Relaxed point defects in Ga2O3 (C2/m)

Each is one defect in a periodic cell, named by the atoms that it adds and removes. Nearby atoms may have rearranged, and its site needn't be the most stable one. Unless it was free, the lattice is the bulk crystal's, which may come from another functional.

Ag in place of one Ga atom (AgGa31O48, charge -2), loosely relaxed in r2SCAN:
80
Lattice="7.5167 1.5195 -5.6365 -6.1286 7.5976 -0.0029 4.7404 7.5976 5.6423" pbc="T T T"
Ga 5.352 3.002 -4.604
Ga 5.332 6.045 -4.619
O 1.127 7.587 -4.266
O 7.257 3.044 -4.249
Ga 8.275 4.553 -3.952
Ga 2.153 6.086 -3.967
Ga 2.14 9.113 -3.999
O 4.967 4.477 -3.454
O 4.989 1.504 -3.443
O 4.622 7.155 -3.272
O 2.531 3.038 -2.239
O 2.445 6.062 -2.171
O 8.73 7.589 -2.168
O 2.57 9.117 -2.205
O 2.469 12.195 -2.157
Ga 5.455 4.571 -1.692
Ga 5.379 7.565 -1.688
Ga 5.384 10.66 -1.702
Ga -0.709 6.081 -1.641
Ga -0.723 9.147 -1.648
O 0.285 4.551 -1.374
O 0.276 7.621 -1.395
O 6.395 9.113 -1.447
O 0.314 10.648 -1.359
O 6.439 12.137 -1.377
O 6.43 6.093 -1.322
Ga 2.193 4.542 -1.058
Ga 8.334 9.118 -1.057
Ga 2.23 1.498 -1.036
Ga 8.326 6.094 -1.008
Ga 2.176 7.602 -1.037
Ga 2.216 10.646 -1.048
O 4.112 4.597 -0.386
O -2.055 5.876 -0.425
O 10.254 9.097 -0.358
O -2.069 9.315 -0.432
O 4.11 13.668 -0.356
O 4.08 7.622 -0.34
O 4.1 10.653 -0.336
O -4.284 7.589 0.177
O 1.996 3.096 0.304
O 2.074 6.067 0.343
O 2.073 9.162 0.34
O 8.172 10.595 0.341
O 8.141 13.602 0.313
O 8.189 7.606 0.357
O 2.046 12.166 0.385
Ga 3.943 6.103 1.021
Ga 3.94 9.13 1.043
Ga -2.215 10.658 1.007
Ga 3.946 12.17 1.055
Ga 3.972 15.188 1.052
O -0.052 7.591 1.334
O 5.851 9.113 1.327
O -0.276 4.558 1.424
O 5.849 6.09 1.365
Ag -2.25 7.596 1.438
O -0.301 10.619 1.399
O 5.854 12.17 1.36
Ga 6.83 10.643 1.639
Ga 0.776 6.053 1.681
Ga 6.851 7.603 1.66
Ga 0.765 9.131 1.672
Ga 0.686 12.151 1.661
O 3.571 4.622 2.175
O 3.584 7.614 2.204
O 3.587 10.646 2.203
O 3.594 13.683 2.204
O -2.921 9.547 2.361
O 1.166 12.132 3.415
O 1.233 15.185 3.401
O 1.219 9.126 3.453
Ga -2.088 12.124 3.943
Ga 4.084 7.575 3.979
Ga 4.046 10.632 3.982
O 5.05 9.119 4.198
O -1.077 13.633 4.204
Ga 0.818 10.631 4.595
Ga 0.851 13.673 4.611
O 2.721 10.579 5.288

Ag in place of one Ga atom (AgGa31O48, atomic moments summing to 1.9 μB), loosely relaxed in r2SCAN:
80
Lattice="7.5167 1.5195 -5.6365 -6.1286 7.5976 -0.0029 4.7404 7.5976 5.6423" pbc="T T T"
O 3.409 6.058 -5.298
Ga 5.311 3.025 -4.596
Ga 5.313 6.034 -4.602
O 7.217 3.048 -4.256
O 1.085 7.591 -4.251
Ga 8.227 4.56 -3.972
Ga 2.095 6.077 -3.981
Ga 2.067 9.118 -3.968
O 4.955 1.51 -3.44
O 4.94 4.531 -3.432
O 4.846 7.452 -3.372
O 2.55 3.049 -2.221
O 2.536 6.081 -2.201
O 8.734 7.581 -2.176
O 2.563 9.111 -2.204
O 2.568 12.16 -2.201
Ga 5.437 4.552 -1.667
Ga -0.687 6.067 -1.679
Ga -0.689 9.127 -1.678
Ga 5.434 7.578 -1.64
Ga 5.435 10.641 -1.643
O 0.298 4.55 -1.371
O 6.436 6.066 -1.356
O 6.426 9.11 -1.411
O 0.314 10.638 -1.383
O 6.431 12.156 -1.372
O 0.274 7.598 -1.335
Ga 2.192 1.534 -1.07
Ga 2.207 4.561 -1.052
Ga 8.341 9.114 -1.05
Ga 2.218 10.638 -1.052
Ga 8.34 6.07 -1.031
Ga 2.199 7.597 -1.04
O 4.1 4.578 -0.363
O -2.052 5.949 -0.411
O -2.054 9.243 -0.415
O 4.093 7.602 -0.346
O 10.229 9.111 -0.346
O 4.099 10.636 -0.344
O 4.098 13.667 -0.347
O 2.023 3.058 0.34
O 2.053 6.073 0.348
O -4.202 7.597 0.285
O 2.054 9.13 0.347
O 8.168 7.596 0.354
O 8.16 10.623 0.352
O 2.039 12.151 0.356
Ga 3.935 6.092 1.041
Ag -2.199 7.598 1.012
Ga 3.933 9.122 1.049
Ga -2.205 10.675 1.026
Ga 3.924 12.155 1.049
Ga 3.926 15.19 1.038
O -0.296 4.564 1.399
O 5.839 6.086 1.38
O 5.84 9.113 1.362
O -0.294 10.63 1.373
O 5.829 12.16 1.371
O -0.164 7.598 1.459
Ga 0.76 6.049 1.686
Ga 6.844 7.601 1.667
Ga 0.758 9.148 1.684
Ga 6.822 10.641 1.653
Ga 0.696 12.157 1.653
O 3.564 4.579 2.198
O 3.561 7.604 2.203
O 3.566 10.638 2.206
O 3.561 13.676 2.2
O -2.668 9.257 2.262
O 1.166 12.141 3.422
O 1.192 15.193 3.434
O 1.213 9.128 3.458
Ga 4.037 7.591 3.976
Ga 4.036 10.635 3.98
Ga -2.097 12.146 3.97
O 5.03 9.115 4.249
O -1.102 13.665 4.253
Ga 0.816 10.634 4.601
Ga 0.803 13.658 4.571
O 2.708 10.618 5.293

Ag in place of one Ga atom (AgGa31O48, charge +2), loosely relaxed in r2SCAN:
80
Lattice="7.5167 1.5195 -5.6365 -6.1286 7.5976 -0.0029 4.7404 7.5976 5.6423" pbc="T T T"
O 3.438 6.1 -5.299
Ga 5.309 3.032 -4.601
Ga 5.32 6.01 -4.61
O 7.218 3.05 -4.262
O 1.089 7.602 -4.249
Ga 8.226 4.563 -3.979
Ga 2.102 6.087 -3.985
Ga 2.041 9.126 -3.924
O 4.943 1.516 -3.438
O 4.933 4.551 -3.432
O 4.928 7.571 -3.428
O 2.594 3.06 -2.208
O 2.583 6.105 -2.207
O 8.711 7.6 -2.192
O 2.584 9.127 -2.187
O 2.593 12.154 -2.214
Ga 5.431 4.559 -1.665
Ga -0.642 6.083 -1.704
Ga -0.657 9.119 -1.701
Ga 5.453 7.607 -1.611
Ga 5.445 10.641 -1.613
O 0.31 4.561 -1.362
O 6.433 6.079 -1.4
O 6.44 9.126 -1.402
O 0.302 10.641 -1.375
O 6.428 12.167 -1.4
O 0.297 7.605 -1.314
Ga 2.17 1.565 -1.096
Ga 2.221 4.582 -1.05
Ga 8.343 6.077 -1.039
Ga 2.224 7.613 -1.028
Ga 8.347 9.121 -1.037
Ga 2.215 10.651 -1.036
O 4.1 4.577 -0.353
O -2.028 6.062 -0.369
O -2.032 9.153 -0.363
O 4.105 7.612 -0.341
O 10.222 9.123 -0.341
O 4.099 10.639 -0.344
O 4.093 13.679 -0.344
O 2.053 3.036 0.349
O 8.167 10.648 0.346
O 2.04 12.16 0.345
O 2.045 6.091 0.352
O -4.107 7.605 0.372
O 8.163 7.602 0.351
O 2.04 9.127 0.358
Ag -2.192 7.604 0.969
Ga -2.2 10.722 1.038
Ga 3.93 12.165 1.048
Ga 3.922 15.197 1.029
Ga 3.94 6.108 1.056
Ga 3.937 9.133 1.064
O -0.302 4.562 1.373
O 5.843 6.094 1.39
O 5.846 9.131 1.387
O -0.305 10.649 1.375
O 5.841 12.171 1.376
O -0.26 7.603 1.453
Ga 0.709 12.17 1.648
Ga 0.748 6.039 1.678
Ga 6.847 7.613 1.674
Ga 0.743 9.171 1.678
Ga 6.84 10.654 1.657
O 3.552 4.586 2.214
O 3.561 7.613 2.206
O -2.592 9.151 2.209
O 3.563 10.652 2.206
O 3.553 13.688 2.204
O 1.194 9.121 3.442
O 1.197 12.152 3.426
O 1.177 15.205 3.464
Ga 4.021 7.608 3.976
Ga 4.042 10.645 3.972
Ga -2.101 12.168 3.985
O 5.028 9.121 4.282
O -1.104 13.689 4.283
Ga 0.782 13.649 4.539
Ga 0.819 10.633 4.592
O 2.709 10.642 5.282

Ag in place of one Ga atom (AgGa31O48, charge +4, atomic moments summing to 3.5 μB), loosely relaxed in r2SCAN:
80
Lattice="7.5167 1.5195 -5.6365 -6.1286 7.5976 -0.0029 4.7404 7.5976 5.6423" pbc="T T T"
O 3.437 6.057 -5.315
Ga 5.292 3.022 -4.625
Ga 5.3 6.064 -4.634
O 7.298 3.019 -4.313
O 1.196 7.654 -4.324
Ga 2.146 6.058 -3.973
Ag 2.705 9.135 -3.81
O 4.789 7.675 -3.474
O 4.996 1.532 -3.441
O 4.982 4.545 -3.45
O 2.58 3.053 -2.24
O 2.56 6.1 -2.191
O 8.709 7.607 -2.188
O 2.547 12.174 -2.184
O 2.414 9.139 -1.943
Ga 5.389 4.593 -1.656
Ga -0.67 6.067 -1.671
Ga 5.359 7.609 -1.68
Ga -0.652 9.14 -1.677
Ga 5.363 10.619 -1.68
Ga 5.39 13.638 -1.662
O 0.308 4.55 -1.366
O 6.39 6.114 -1.383
O 0.295 7.596 -1.355
O 6.388 9.115 -1.395
O 0.289 10.689 -1.356
O 6.402 12.117 -1.436
Ga 2.246 1.537 -1.136
Ga 2.2 4.553 -1.052
Ga 8.311 6.109 -1.029
Ga 8.31 9.114 -1.036
Ga 2.166 7.542 -0.917
Ga 2.169 10.731 -0.914
O 4.066 4.566 -0.353
O -2.007 6.046 -0.375
O -2.006 9.133 -0.379
O 4.068 7.605 -0.328
O 10.22 9.114 -0.333
O 4.074 10.657 -0.334
O 4.092 13.696 -0.336
O -4.013 7.587 0.084
O 2.021 3.034 0.33
O 8.149 7.608 0.338
O 8.152 10.625 0.34
O 2.021 6.065 0.381
O 2.022 9.136 0.431
O 2.022 12.197 0.39
Ga -2.103 7.587 0.896
Ga -2.259 10.636 1.005
Ga 3.943 12.182 1.046
Ga 3.904 15.232 1.016
Ga 3.9 6.065 1.063
Ga 3.903 9.122 1.061
O 5.852 12.175 1.333
O -0.332 4.58 1.4
O 5.795 6.058 1.397
O -0.297 7.591 1.394
O 5.811 9.119 1.372
O -0.358 10.603 1.367
Ga 6.804 7.583 1.61
Ga 6.819 10.642 1.635
Ga 0.726 3.092 1.672
Ga 0.703 6.073 1.693
Ga 0.683 9.115 1.704
Ga 0.654 12.126 1.657
O 3.527 4.532 2.208
O 3.578 7.591 2.236
O -2.764 9.003 2.169
O 3.589 10.658 2.212
O 3.644 13.724 2.191
O 1.188 12.113 3.412
O 1.211 15.18 3.359
O 1.191 9.106 3.453
Ga 4.031 7.586 4.011
Ga 4.029 10.648 3.988
O 5.035 9.116 4.324
O -1.101 13.642 4.329
Ga 0.858 13.634 4.509
Ga 0.797 10.612 4.601
O 2.714 10.608 5.299

Ag in place of one Ga atom (AgGa31O48, charge -1, atomic moments summing to 1 μB), loosely relaxed in r2SCAN:
80
Lattice="7.5167 1.5195 -5.6365 -6.1286 7.5976 -0.0029 4.7404 7.5976 5.6423" pbc="T T T"
O 3.399 6.029 -5.318
Ga 5.324 3.007 -4.609
Ga 5.297 6.03 -4.577
O 7.233 3.041 -4.256
O 1.11 7.598 -4.257
Ga 8.227 4.561 -3.963
Ga 2.131 6.091 -3.966
Ga 2.11 9.119 -3.977
O 4.971 1.5 -3.455
O 4.938 4.475 -3.436
O 4.686 7.251 -3.284
O 2.482 3.07 -2.238
O 2.443 6.075 -2.171
O 8.741 7.576 -2.171
O 2.568 9.116 -2.199
O 2.579 12.171 -2.195
Ga 5.434 4.559 -1.672
Ga -0.696 6.082 -1.656
Ga 5.399 7.543 -1.663
Ga -0.693 9.161 -1.684
Ga 5.426 10.632 -1.673
O 6.404 9.085 -1.429
O 0.341 10.659 -1.394
O 6.437 12.141 -1.381
O 0.272 4.554 -1.343
O 6.448 6.059 -1.328
O 0.26 7.625 -1.323
Ga 2.22 1.538 -1.067
Ga 8.328 9.106 -1.059
Ga 2.231 10.647 -1.052
Ga 2.183 4.557 -1.042
Ga 8.343 6.072 -1.024
Ga 2.188 7.604 -1.032
O -2.068 9.397 -0.509
O 4.093 4.618 -0.375
O -2.055 5.917 -0.405
O 10.233 9.103 -0.358
O 4.11 13.671 -0.351
O 4.081 7.607 -0.331
O 4.109 10.641 -0.343
O 2.006 3.085 0.341
O -4.193 7.605 0.264
O 2.059 9.144 0.35
O 8.157 10.603 0.338
O 2.046 6.078 0.365
O 8.179 7.595 0.356
O 2.058 12.157 0.369
Ga 3.935 6.095 1.037
Ga 3.939 9.121 1.045
Ga -2.201 10.667 1
Ga 3.949 15.187 1.035
Ag -2.194 7.582 1.068
Ga 3.943 12.165 1.055
O 5.846 9.113 1.347
O 5.843 12.18 1.35
O -0.307 4.562 1.431
O 5.844 6.092 1.383
O -0.282 10.639 1.361
O -0.147 7.6 1.472
Ga 6.816 10.652 1.634
Ga 0.752 6.049 1.694
Ga 6.852 7.605 1.664
Ga 0.754 9.149 1.678
Ga 0.701 12.163 1.653
O 3.583 4.585 2.189
O 3.57 7.608 2.207
O 3.588 10.641 2.206
O 3.583 13.684 2.207
O -2.682 9.306 2.259
O 1.171 12.138 3.418
O 1.204 15.191 3.426
O 1.213 9.125 3.454
Ga 4.053 7.585 3.977
Ga 4.042 10.63 3.987
Ga -2.085 12.133 3.961
O 5.04 9.11 4.247
O -1.089 13.655 4.245
Ga 0.819 10.63 4.597
Ga 0.822 13.663 4.587
O 2.709 10.597 5.294

Ag in place of one Ga atom (AgGa31O48, charge +1, atomic moments summing to 0.9 μB), loosely relaxed in r2SCAN:
80
Lattice="7.5167 1.5195 -5.6365 -6.1286 7.5976 -0.0029 4.7404 7.5976 5.6423" pbc="T T T"
O 3.424 6.068 -5.307
Ga 5.315 3.015 -4.611
Ga 5.305 6.003 -4.583
O 7.227 3.035 -4.267
O 1.099 7.597 -4.263
Ga 8.227 4.553 -3.975
Ga 2.102 6.078 -3.984
Ga 2.068 9.115 -3.938
O 4.953 1.507 -3.452
O 4.936 4.51 -3.431
O 4.841 7.431 -3.359
O 2.545 3.071 -2.229
O 2.538 6.091 -2.201
O 8.722 7.584 -2.193
O 2.588 9.114 -2.191
O 2.606 12.149 -2.213
Ga 5.437 4.547 -1.665
Ga -0.664 6.086 -1.687
Ga -0.671 9.137 -1.703
Ga 5.439 7.562 -1.618
Ga 5.446 10.621 -1.636
O 0.29 4.56 -1.357
O 6.449 6.053 -1.366
O 6.431 9.093 -1.416
O 0.328 10.641 -1.391
O 6.432 12.146 -1.405
O 0.285 7.613 -1.328
Ga 2.201 1.564 -1.095
Ga 2.205 4.574 -1.051
Ga 8.351 6.065 -1.038
Ga 2.212 7.601 -1.033
Ga 8.342 9.106 -1.048
Ga 2.227 10.641 -1.046
O 4.097 4.59 -0.366
O -2.032 6.032 -0.357
O 10.226 9.11 -0.357
O -2.044 9.267 -0.445
O 4.096 7.595 -0.334
O 4.107 10.626 -0.35
O 4.102 13.671 -0.349
O 2.034 3.05 0.343
O 8.163 10.627 0.336
O 2.037 6.081 0.357
O -4.104 7.6 0.356
O 8.172 7.592 0.352
O 2.046 9.119 0.355
O 2.054 12.148 0.352
Ag -2.192 7.584 0.985
Ga -2.193 10.695 0.998
Ga 3.934 12.155 1.05
Ga 3.931 15.189 1.029
Ga 3.937 6.09 1.05
Ga 3.938 9.116 1.056
O -0.308 4.55 1.392
O 5.845 6.084 1.391
O -0.25 7.591 1.442
O 5.848 9.111 1.37
O -0.292 10.643 1.363
O 5.837 12.166 1.356
Ga 6.827 10.645 1.64
Ga 0.736 6.034 1.68
Ga 6.853 7.6 1.673
Ga 0.735 9.152 1.668
Ga 0.714 12.162 1.65
O 3.567 4.565 2.2
O 3.565 7.599 2.208
O -2.577 9.163 2.2
O 3.576 10.636 2.206
O 3.563 13.681 2.204
O 1.194 9.11 3.435
O 1.202 12.143 3.425
O 1.185 15.192 3.457
Ga 4.039 7.592 3.975
Ga 4.048 10.631 3.978
Ga -2.094 12.145 3.972
O 5.042 9.108 4.273
O -1.095 13.667 4.27
Ga 0.821 10.623 4.587
Ga 0.795 13.642 4.556
O 2.71 10.623 5.285

Ag in place of one Ga atom (AgGa31O48, charge +3, atomic moments summing to 0.9 μB), loosely relaxed in r2SCAN:
80
Lattice="7.5167 1.5195 -5.6365 -6.1286 7.5976 -0.0029 4.7404 7.5976 5.6423" pbc="T T T"
O 3.433 6.141 -5.293
Ga 5.18 3.205 -4.654
Ga 5.332 6.123 -4.593
O 7.019 3.381 -4.208
O 0.897 7.244 -4.171
Ga 2.197 5.995 -3.918
O 3.022 9.118 -3.904
Ag 1.1 9.116 -3.804
O 5.2 1.521 -3.428
O 4.78 4.653 -3.424
O 5.031 7.643 -3.429
O 2.642 3.044 -2.239
O 2.599 12.129 -2.168
O 2.603 6.093 -2.134
O 8.726 7.594 -2.134
Ga 5.394 4.566 -1.691
Ga -0.684 6.063 -1.668
Ga 5.447 7.596 -1.639
Ga 5.449 10.639 -1.641
Ga 5.416 13.684 -1.599
Ga -0.698 9.116 -1.545
O 0.323 4.547 -1.381
O 6.418 6.059 -1.361
O 0.351 7.603 -1.41
O 6.441 9.117 -1.351
O 0.333 10.636 -1.435
O 6.42 12.165 -1.34
Ga 2.189 1.609 -1.108
Ga 2.237 4.524 -1.035
Ga 8.306 6.081 -1.038
Ga 8.338 9.129 -1.022
Ga 2.15 10.802 -0.854
Ga 2.153 7.42 -0.825
O -2.03 6.131 -0.353
O 4.05 7.643 -0.394
O 4.052 10.591 -0.391
O 4.113 4.53 -0.322
O -2.064 9.08 -0.334
O 10.213 9.125 -0.312
O 4.043 13.618 -0.332
O 2.016 9.125 0.218
O 2.06 3.004 0.352
O 2.056 5.999 0.436
O 8.116 7.614 0.407
O 8.127 10.631 0.358
O 2.012 12.198 0.409
O -4.048 7.606 0.484
Ga 3.945 9.103 1.022
Ga 3.791 15.048 1.014
Ga 3.931 6.036 1.119
Ga -2.003 7.599 1.063
Ga -2.186 10.636 1.082
Ga 3.933 12.149 1.116
O -0.152 7.616 1.335
O -0.267 10.618 1.329
O -0.28 4.597 1.397
O 5.807 6.088 1.408
O 5.818 9.098 1.41
O 5.829 12.137 1.409
Ga 0.777 3.115 1.697
Ga 6.799 7.588 1.726
Ga 0.779 9.153 1.685
Ga 6.792 10.618 1.657
Ga 0.654 12.165 1.672
Ga 0.731 6.071 1.752
O 3.533 7.602 2.195
O -2.479 9.093 2.204
O 3.541 10.6 2.194
O 3.562 4.531 2.257
O 3.4 13.617 2.265
O 1.171 12.13 3.414
O 1.21 9.125 3.451
O 1.135 15.208 3.522
Ga 4.006 7.61 3.984
Ga 4.027 10.639 3.98
O 5.027 9.121 4.32
O -1.103 13.698 4.324
Ga 0.818 13.594 4.53
Ga 0.794 10.647 4.565
O 2.663 10.709 5.264
